Relaxed surfaces of NaSbTe2 (R-3m)

Miller indices refer to the conventional cell with roughly a = 4.4 Å, c = 22.5 Å. A slab's termination, or an adsorbate's site, needn't be the most stable one. Unless it was free, the lattice is the bulk crystal's, which may come from another functional.

A (10-14) slab (5 Na, 5 Sb and 10 Te atoms), relaxed in r2SCAN+rVV10:
20
Lattice="4.3771 0 0 0 9.041 0 0 0 27.5217" pbc="T T F"
Te 0 5.072 7.432
Na 2.189 2.716 7.485
Te 0 0.396 7.57
Sb 2.189 7.117 7.63
Sb 0 0.424 10.494
Te 2.189 7.22 10.467
Na 0 4.857 10.571
Te 2.189 2.505 10.691
Te 0 0.226 13.725
Sb 2.189 2.401 13.761
Te 0 4.577 13.797
Na 2.189 6.922 13.761
Te 2.189 2.297 16.831
Sb 0 4.378 17.028
Na 0 8.986 16.951
Te 2.189 6.624 17.055
Sb 2.189 6.727 19.892
Na 2.189 2.087 20.036
Te 0 4.406 19.952
Te 0 8.772 20.09

A (10-11) slab (8 Na, 8 Sb and 16 Te atoms), relaxed in r2SCAN+rVV10:
32
Lattice="7.9108 0 0 2.4219 8.4126 0 0 0 29.7719" pbc="T T F"
Sb 5.501 5.254 7.728
Te 6.343 2.674 8.364
Te 7.634 6.898 8.397
Na 0.085 0.055 9.271
Na 9 4.161 9.267
Te 3.858 5.708 10.005
Te 2.663 1.528 10.266
Sb 5.105 2.94 11.107
Sb 6.377 7.377 11.119
Te 6.387 0.419 11.972
Te 7.634 4.666 12.142
Na 1.235 1.962 13.006
Na 2.42 6.098 13.071
Te 5.087 7.61 13.915
Te 3.923 3.455 13.958
Sb 6.382 4.999 14.766
Sb 5.161 0.787 15.006
Te 7.621 2.331 15.814
Te 8.879 6.589 15.857
Na 3.635 8.101 16.701
Na 2.398 3.825 16.766
Te 3.909 1.121 17.63
Te 5.157 5.368 17.799
Sb 6.439 2.847 18.665
Sb 7.589 6.822 18.653
Te 8.881 4.258 19.506
Te 7.685 0.078 19.767
Na 2.544 1.625 20.505
Na 3.548 5.732 20.501
Te 5.2 3.113 21.408
Te 6.331 7.302 21.375
Sb 6.043 0.533 22.044

A (10-17) slab (12 Na, 12 Sb and 24 Te atoms), relaxed in r2SCAN+rVV10:
48
Lattice="8.7542 0 0 -2.1886 11.5943 0 0 0 29.5253" pbc="T T F"
Na 6.572 11.384 7.594
Te 0.029 9.401 8.101
Te 4.354 9.404 8.095
Sb 6.575 7.475 8.705
Sb 2.187 6.99 8.875
Te 0.01 5.136 9.163
Te 4.373 5.154 9.19
Na 2.21 3.058 9.913
Na 6.548 3.052 9.995
Te 4.379 0.707 10.487
Te 0.001 0.771 10.503
Sb 0.011 10.243 10.913
Sb 4.37 10.252 10.889
Te 2.186 8.093 11.523
Te 6.572 8.092 11.476
Na -0.017 5.76 12.262
Na 4.394 5.77 12.276
Te 2.183 3.522 13.052
Te 6.571 3.511 13.067
Sb 4.391 1.378 13.505
Sb -0.02 1.428 13.613
Te 0.01 10.89 14.071
Te 4.369 10.895 14.076
Na 2.176 8.662 14.773
Na 6.578 8.689 14.752
Te 4.385 6.456 15.449
Te -0.01 6.461 15.454
Sb 2.209 4.329 15.912
Sb 6.552 4.379 16.02
Te 0.006 2.235 16.473
Te 4.372 2.245 16.458
Na 4.36 11.581 17.249
Na 0.017 11.59 17.264
Te 2.182 9.259 18.049
Te 6.569 9.258 18.002
Sb -0.011 7.108 18.612
Sb 4.384 7.099 18.637
Te 2.188 4.985 19.023
Te 6.563 5.049 19.038
Na 4.395 2.705 19.53
Na -0.021 2.698 19.612
Te 6.57 0.602 20.335
Te 2.179 0.621 20.362
Sb 6.567 10.361 20.65
Sb 2.179 9.876 20.82
Te 4.4 7.947 21.43
Te -0.029 7.95 21.425
Na 2.182 5.967 21.931

A (21-34) slab (8 Na, 8 Sb and 16 Te atoms), relaxed in r2SCAN+rVV10 with the first 16 atoms held:
32
Lattice="7.9108 0 0 2.4219 11.3247 0 0 0 24.5959" pbc="T T F"
Sb 3.955 1.692 10.215
Te 2.693 4.499 10.187
Na 9.122 7.354 10.215
Te 7.64 10.209 10.244
Na 0 0 11.604
Te 6.429 2.855 11.632
Sb 5.166 5.662 11.604
Te 3.904 8.47 11.575
Te 2.693 1.116 12.964
Na 1.211 3.971 12.992
Te 7.64 6.825 13.021
Sb 6.377 9.633 12.992
Sb 5.166 2.279 14.381
Te 3.904 5.086 14.352
Na 2.422 7.941 14.381
Te 8.851 10.796 14.409
Te 5.116 2.265 7.5
Te 2.513 8.004 7.501
Na 9.152 10.822 7.563
Sb 4.121 4.951 7.726
Na 7.734 3.344 8.802
Te 6.373 6.227 8.785
Sb 4.663 9.161 8.841
Te 1.434 0.591 8.862
Te 7.687 3.38 15.734
Na 1.388 0.626 15.794
Sb 6.88 6.134 15.755
Te 5.17 9.068 15.811
Sb 7.422 10.345 16.87
Na 2.392 4.473 17.032
Te 4.006 1.705 17.096
Te 9.031 7.291 17.095
